Relaxed structures from a DFT study of S substituting for Ni at the Σ5 (310)[001] symmetric tilt grain boundary in fluorite NiSi2

They can include metastable forms and reference structures, such as a clean host or a free molecule. Learned potentials proposed many of the starting structures, and made any amorphous part.

A slab (55 Ni, 1 S and 112 Si atoms), relaxed in r2SCAN with the first 26 atoms held:
168
Lattice="5.3861 8.5162 0 -5.3861 8.5162 0 0 0 37.64" pbc="T T F"
Ni -0.23 6.217 18.13
Ni -0.23 14.733 18.13
Si -4.056 10.479 18.212
Si 1.33 10.479 18.212
Si -1.439 10.577 18.234
Si 3.947 10.577 18.234
Si -1.525 4.531 19.101
Si -1.525 13.046 19.101
Si 1.354 4.805 19.171
Ni -2.628 8.946 19.198
Ni 2.758 8.946 19.198
Si 1.354 13.321 19.171
Ni -4.043 7.02 19.839
Si -1.496 6.996 19.829
Ni 1.343 7.019 19.839
Si 3.89 6.996 19.829
Si 0.082 2.97 19.974
Si 0.082 11.487 19.974
Ni -2.606 5.163 21.07
Ni 2.78 5.162 21.07
Si -3.947 8.991 21.174
Si 1.439 8.991 21.174
Si -1.452 9.127 21.224
Si 3.934 9.127 21.224
Ni 0.034 2.175 22.011
Ni 0.034 10.691 22.011
Si 2.551 4.211 6.507
Si 2.553 12.728 6.506
Si 1.256 2.434 7.276
Si 1.257 10.95 7.277
Si -0.976 3.225 7.651
Si -0.977 11.739 7.65
Si 0.848 4.918 8.06
Si 0.848 13.432 8.059
Ni -0.117 0.998 8.22
Ni -0.117 9.514 8.221
Si -4.035 7.882 8.911
Si -1.6 7.874 8.908
Si 1.351 7.881 8.911
Si 3.786 7.873 8.907
Ni -2.836 12.041 9.003
Ni 2.551 12.041 9.003
Ni -0.077 6.222 9.739
Ni -0.077 14.738 9.738
Si -4.159 10.376 9.834
Si -1.479 10.368 9.805
Si 1.228 10.377 9.834
Si 3.906 10.368 9.805
Si -1.468 4.527 10.548
Si -1.469 13.043 10.548
Si 1.223 4.485 10.595
Si 1.223 13.001 10.594
Ni -2.825 8.771 10.791
Ni 2.561 8.771 10.791
Si -1.45 7.045 11.4
Si 3.936 7.045 11.4
Si -4.189 7.053 11.441
Si 1.197 7.053 11.441
Ni -0.123 2.789 11.505
Ni -0.123 11.305 11.505
Ni -2.821 5.381 12.316
Ni 2.565 5.381 12.316
Si -4.182 9.619 12.386
Si -1.468 9.635 12.374
Si 1.204 9.619 12.386
Si 3.917 9.635 12.374
Si -1.485 3.673 13.128
Si 1.233 3.671 13.149
Si -1.485 12.19 13.129
Si 1.233 12.187 13.149
Ni -0.152 7.905 13.173
Ni -0.153 16.422 13.173
Si -1.509 6.243 14.02
Si 1.22 6.243 14.003
Si 3.876 6.244 14.02
Si 1.221 14.759 14.003
Ni -2.817 10.508 14.057
Ni 2.569 10.508 14.057
Ni -0.134 4.534 14.799
Ni -0.133 13.051 14.8
Si -4.183 8.797 14.865
Si -1.474 8.794 14.881
Si 1.203 8.797 14.866
Si 3.912 8.794 14.881
Si -1.455 2.858 15.702
Si 1.208 2.864 15.707
Ni -2.866 7.133 15.728
Ni 2.519 7.133 15.728
Si -1.454 11.375 15.701
Si 1.208 11.38 15.706
Ni -0.099 1.148 16.544
Si -1.5 5.409 16.482
Si 1.181 5.405 16.519
Ni -0.098 9.664 16.545
Si -1.5 13.925 16.483
Si 1.181 13.922 16.518
Ni -2.83 12.257 17.336
Ni 2.555 12.258 17.336
Si -1.476 7.993 17.391
Si 3.91 7.993 17.391
Si -4.136 7.939 17.601
Si 1.25 7.938 17.601
Si -4.001 6.659 22.079
Si 1.377 6.652 22.09
Si -1.298 6.664 22.185
Si 4.071 6.682 22.179
Si -1.333 3.995 22.703
Si 1.427 3.997 22.707
Si -1.338 12.508 22.707
Si 1.433 12.516 22.704
Ni -2.638 8.306 23.07
Ni 2.722 8.318 23.076
Ni 0.051 5.691 23.734
Si -4 10.019 23.734
Ni 0.05 14.223 23.689
Si -1.295 10.022 23.776
Si 1.369 10.028 23.769
Si 4.087 10.029 23.761
Si -4.012 7.401 24.633
Si 1.353 7.416 24.648
Ni -2.654 11.719 24.551
Ni 2.747 11.737 24.556
Si -1.276 7.423 24.674
Si 4.105 7.416 24.657
Ni 0.054 0.619 25.424
Si 1.383 4.837 25.43
Si -1.287 4.855 25.433
Si -1.293 13.371 25.369
Si 1.387 13.383 25.384
Ni 0.026 9.148 25.499
Si -1.314 2.311 26.27
Si 1.406 2.307 26.256
Ni -2.646 6.546 26.293
Ni 2.736 6.52 26.265
Si -1.344 10.85 26.304
Si 1.412 10.845 26.262
Si 1.411 8.237 27.132
Si -3.965 8.288 27.11
Si 4.05 8.267 27.086
Ni 0.05 12.523 27.058
Ni 0.051 3.953 27.161
Si -1.339 8.271 27.17
Ni 2.736 9.94 27.891
Si -1.312 5.654 27.977
Si 1.43 5.661 27.965
Ni -2.69 9.99 28.007
Si -1.288 14.207 27.961
Si 1.387 14.198 27.97
Ni 0.04 15.937 28.619
Ni 0.054 7.331 28.69
Si -1.274 11.686 28.821
Si 1.411 11.65 28.847
Si -1.333 3.072 28.954
Si 1.298 3.137 28.974
Ni -2.66 4.846 29.6
Ni 2.84 4.865 29.613
Si -1.262 9.012 29.718
Si -4.159 9.124 29.744
Si 1.378 9.06 29.662
Si 4.132 9.121 29.739
Ni 0.036 10.713 30.312
Si 1.274 15.008 30.44
Si -1.282 6.514 30.481
Si -1.103 14.989 30.485
Si 1.132 6.39 30.652
S 1.248 4.106 31.019
Ni 2.714 7.933 31.017
Ni -2.73 8.111 31.089

A slab (55 Ni, 1 S and 112 Si atoms), relaxed in r2SCAN with the first 26 atoms held:
168
Lattice="5.3861 8.5162 0 -5.3861 8.5162 0 0 0 37.64" pbc="T T F"
Ni -0.23 6.217 18.13
Ni -0.23 14.733 18.13
Si -4.056 10.479 18.212
Si 1.33 10.479 18.212
Si -1.439 10.577 18.234
Si 3.947 10.577 18.234
Si -1.525 4.531 19.101
Si -1.525 13.046 19.101
Si 1.354 4.805 19.171
Ni -2.628 8.946 19.198
Ni 2.758 8.946 19.198
Si 1.354 13.321 19.171
Ni -4.043 7.02 19.839
Si -1.496 6.996 19.829
Ni 1.343 7.019 19.839
Si 3.89 6.996 19.829
Si 0.082 2.97 19.974
Si 0.082 11.487 19.974
Ni -2.606 5.163 21.07
Ni 2.78 5.162 21.07
Si -3.947 8.991 21.174
Si 1.439 8.991 21.174
Si -1.452 9.127 21.224
Si 3.934 9.127 21.224
Ni 0.034 2.175 22.011
Ni 0.034 10.691 22.011
Si 2.328 4.071 6.21
Si 2.517 12.84 6.466
Si 0.935 2.813 7.464
Si -1.293 2.935 7.475
Si -1.393 11.504 7.504
Si 0.833 11.619 7.519
S -1.484 14.601 8.034
Si 1.713 5.437 8.146
Si -2.802 6.038 8.13
Ni -0.162 9.613 8.192
Ni -0.189 1.039 8.293
Si 1.238 7.972 8.802
Si -4.275 7.789 8.937
Si -1.367 7.807 8.874
Si 3.787 8.027 8.956
Ni 2.529 12.362 9.021
Si -4.087 10.473 9.744
Si -1.582 10.573 9.714
Ni 0.134 6.177 9.799
Si 1.212 10.53 9.757
Si 3.833 10.575 9.808
Ni -0.315 14.68 9.954
Si 1.379 4.384 10.454
Si -1.375 4.576 10.565
Ni -2.793 8.72 10.591
Si 1.127 13.041 10.634
Ni 2.528 8.851 10.699
Si -1.525 12.906 10.665
Si -1.398 7.028 11.368
Si -4.218 7.053 11.427
Ni -0.06 2.788 11.471
Si 1.242 7.107 11.497
Si 3.84 7.129 11.54
Ni -0.161 11.242 11.52
Ni -2.81 5.403 12.304
Si -4.136 9.592 12.308
Si -1.5 9.568 12.324
Si 3.938 9.648 12.323
Ni 2.531 5.377 12.362
Si 1.173 9.604 12.369
Si -1.454 3.688 13.102
Si 1.223 12.198 13.116
Si 1.215 3.671 13.175
Ni -0.166 7.882 13.179
Si -1.486 12.184 13.158
Ni -0.129 16.455 13.182
Si -1.515 6.231 14.034
Si 1.187 6.218 14.031
Si 3.897 6.246 14.023
Ni -2.817 10.485 14.025
Ni 2.582 10.508 13.994
Si 1.229 14.769 14.008
Ni -0.161 4.511 14.832
Si 1.202 8.805 14.848
Ni -0.115 13.054 14.797
Si -4.184 8.805 14.876
Si -1.472 8.79 14.876
Si 3.923 8.813 14.882
Si -1.474 2.842 15.705
Si 1.21 2.85 15.694
Ni -2.866 7.138 15.735
Ni 2.526 7.137 15.704
Si -1.453 11.369 15.686
Si 1.226 11.376 15.686
Si -1.51 5.403 16.494
Si 1.178 5.403 16.52
Ni -0.089 9.669 16.535
Si -1.492 13.923 16.479
Si 1.182 13.922 16.523
Ni -0.101 1.15 16.557
Ni -2.827 12.253 17.323
Ni 2.547 12.251 17.341
Si -1.47 7.999 17.39
Si 3.908 7.99 17.389
Si -4.137 7.939 17.601
Si 1.251 7.939 17.599
Si -4.003 6.656 22.082
Si 1.382 6.656 22.083
Si -1.301 6.675 22.176
Si 4.084 6.675 22.176
Si -1.336 3.991 22.71
Si 1.429 3.996 22.71
Si -1.335 12.507 22.709
Si 1.429 12.512 22.709
Ni -2.646 8.306 23.073
Ni 2.739 8.306 23.074
Ni 0.05 5.701 23.705
Si -4.003 10.019 23.745
Si 1.382 10.019 23.746
Ni 0.05 14.218 23.703
Si -1.296 10.023 23.768
Si 4.09 10.024 23.768
Si -4.014 7.399 24.64
Si 1.372 7.398 24.641
Ni -2.651 11.718 24.56
Ni 2.734 11.718 24.56
Si -1.279 7.412 24.668
Si 4.107 7.412 24.668
Ni 0.054 0.621 25.442
Si 1.382 4.848 25.398
Si -1.29 4.85 25.392
Ni 0.053 9.137 25.443
Si -1.29 13.366 25.392
Si 1.381 13.364 25.397
Si -1.314 2.312 26.279
Si 1.407 2.313 26.279
Ni -2.65 6.514 26.289
Ni 2.737 6.514 26.289
Si -1.314 10.828 26.279
Si 1.407 10.829 26.279
Ni 0.044 3.987 27.086
Si -3.963 8.263 27.103
Si -1.33 8.263 27.104
Si 1.423 8.262 27.103
Si 4.057 8.263 27.103
Ni 0.044 12.503 27.086
Ni -2.644 9.939 27.923
Ni 2.743 9.939 27.923
Si -1.294 5.667 27.982
Si 1.383 5.667 27.982
Si -1.293 14.183 27.982
Si 1.382 14.183 27.982
Ni 0.044 7.407 28.638
Ni 0.044 15.924 28.637
Si -1.334 3.153 28.884
Si 1.425 3.15 28.878
Si -1.334 11.669 28.883
Si 1.425 11.666 28.878
Ni -2.65 4.888 29.618
Ni 2.737 4.887 29.618
Si -3.997 9.03 29.714
Si -1.297 9.032 29.72
Si 1.389 9.03 29.714
Si 4.089 9.032 29.72
Ni 0.048 2.179 30.315
Ni 0.048 10.695 30.315
Si -1.157 6.485 30.467
Si 1.247 6.483 30.468
Si -1.157 15.002 30.467
Si 1.246 14.999 30.468
Ni -2.649 7.993 31.138
Ni 2.737 7.995 31.139

A slab (56 Ni and 112 Si atoms), relaxed in r2SCAN with the first 26 atoms held:
168
Lattice="5.3861 8.5162 0 -5.3861 8.5162 0 0 0 37.64" pbc="T T F"
Ni -0.23 6.217 18.13
Ni -0.23 14.733 18.13
Si -4.056 10.479 18.212
Si 1.33 10.479 18.212
Si -1.439 10.577 18.234
Si 3.947 10.577 18.234
Si -1.525 4.531 19.101
Si -1.525 13.046 19.101
Si 1.354 4.805 19.171
Ni -2.628 8.946 19.198
Ni 2.758 8.946 19.198
Si 1.354 13.321 19.171
Ni -4.043 7.02 19.839
Si -1.496 6.996 19.829
Ni 1.343 7.019 19.839
Si 3.89 6.996 19.829
Si 0.082 2.97 19.974
Si 0.082 11.487 19.974
Ni -2.606 5.163 21.07
Ni 2.78 5.162 21.07
Si -3.947 8.991 21.174
Si 1.439 8.991 21.174
Si -1.452 9.127 21.224
Si 3.934 9.127 21.224
Ni 0.034 2.175 22.011
Ni 0.034 10.691 22.011
Si 2.434 4.367 6.36
Si 2.456 12.895 6.555
Si -1.368 2.851 7.437
Si -1.528 11.293 7.36
Si 0.865 3.155 7.652
Si 0.585 12.169 7.786
Si -2.692 6.102 8.141
Ni -0.25 0.978 8.23
Ni -0.168 9.741 8.236
Si 1.744 5.555 8.347
Ni -1.464 13.446 8.259
Si 3.827 7.667 8.814
Si 1.26 8.001 8.77
Si -4.262 7.781 8.909
Si -1.341 7.901 8.918
Ni 2.55 12.375 9.063
Si -4.153 10.445 9.7
Ni 0.069 6.226 9.835
Si 3.84 10.517 9.77
Si -1.62 10.557 9.775
Si 1.243 10.554 9.776
Ni -0.215 14.687 9.954
Si 1.274 4.399 10.537
Si -1.573 12.94 10.518
Si -1.391 4.577 10.618
Ni -2.818 8.736 10.621
Ni 2.549 8.802 10.642
Si 1.159 13.045 10.702
Si -1.422 7.052 11.409
Ni -0.087 2.766 11.474
Si -4.183 7.056 11.451
Si 1.252 7.111 11.507
Si 3.864 7.101 11.486
Ni -0.161 11.277 11.524
Ni 2.552 5.362 12.332
Si -4.156 9.588 12.327
Si -1.5 9.596 12.323
Si 1.195 9.608 12.325
Si 3.921 9.623 12.296
Ni -2.784 5.405 12.361
Si -1.452 3.672 13.12
Si 1.222 12.201 13.137
Si 1.219 3.66 13.161
Ni -0.154 7.91 13.179
Si -1.485 12.187 13.158
Ni -0.146 16.438 13.18
Si 1.205 6.227 14.014
Si 3.893 6.236 14.013
Ni -2.82 10.483 14.033
Ni 2.576 10.497 13.986
Si 1.225 14.768 14.022
Si -1.492 6.247 14.053
Ni -0.136 4.516 14.824
Ni -0.119 13.052 14.813
Si -4.189 8.8 14.871
Si -1.471 8.795 14.88
Si 1.204 8.808 14.852
Si 3.917 8.804 14.874
Si -1.467 2.842 15.69
Si 1.215 2.85 15.701
Ni -2.866 7.14 15.74
Ni 2.522 7.132 15.707
Si -1.456 11.369 15.688
Si 1.224 11.371 15.685
Si -1.502 5.403 16.489
Si 1.183 5.402 16.523
Ni -0.091 9.67 16.541
Si -1.495 13.924 16.482
Si 1.184 13.921 16.529
Ni -0.104 1.15 16.551
Ni 2.555 12.248 17.331
Ni -2.826 12.253 17.329
Si -1.471 8 17.394
Si 3.907 7.989 17.386
Si -4.138 7.941 17.602
Si 1.251 7.937 17.595
Si -4.004 6.657 22.082
Si 1.382 6.656 22.082
Si -1.301 6.675 22.176
Si 4.084 6.675 22.176
Si -1.336 3.991 22.71
Si 1.429 3.996 22.71
Si -1.336 12.507 22.71
Si 1.429 12.512 22.71
Ni -2.646 8.305 23.074
Ni 2.739 8.306 23.074
Ni 0.049 5.701 23.705
Si -4.004 10.019 23.745
Si 1.382 10.019 23.746
Ni 0.05 14.218 23.704
Si -1.296 10.023 23.768
Si 4.09 10.024 23.768
Si -4.014 7.398 24.641
Si 1.372 7.398 24.641
Ni -2.651 11.718 24.56
Ni 2.734 11.718 24.56
Si -1.279 7.411 24.668
Si 4.107 7.411 24.668
Ni 0.053 0.621 25.442
Si -1.29 4.85 25.392
Si 1.382 4.848 25.398
Ni 0.054 9.137 25.443
Si -1.29 13.366 25.392
Si 1.382 13.364 25.397
Si -1.314 2.312 26.279
Si 1.407 2.312 26.279
Ni -2.65 6.514 26.29
Ni 2.737 6.514 26.289
Si -1.314 10.828 26.279
Si 1.407 10.829 26.279
Ni 0.044 3.986 27.087
Si -3.963 8.263 27.103
Si -1.329 8.263 27.103
Si 1.423 8.262 27.103
Si 4.057 8.263 27.103
Ni 0.044 12.503 27.086
Ni -2.644 9.939 27.924
Ni 2.743 9.939 27.924
Si -1.294 5.667 27.983
Si 1.383 5.666 27.982
Si -1.294 14.183 27.982
Si 1.382 14.183 27.982
Ni 0.044 7.407 28.638
Ni 0.044 15.924 28.638
Si -1.334 3.153 28.884
Si 1.425 3.15 28.878
Si -1.334 11.669 28.884
Si 1.425 11.666 28.878
Ni -2.65 4.887 29.619
Ni 2.737 4.887 29.619
Si -3.997 9.03 29.714
Si -1.296 9.031 29.72
Si 1.389 9.03 29.714
Si 4.09 9.032 29.72
Ni 0.048 2.179 30.316
Ni 0.048 10.695 30.315
Si -1.157 6.485 30.468
Si 1.246 6.483 30.468
Si -1.157 15.001 30.467
Si 1.246 14.999 30.468
Ni -2.649 7.993 31.139
Ni 2.737 7.994 31.139
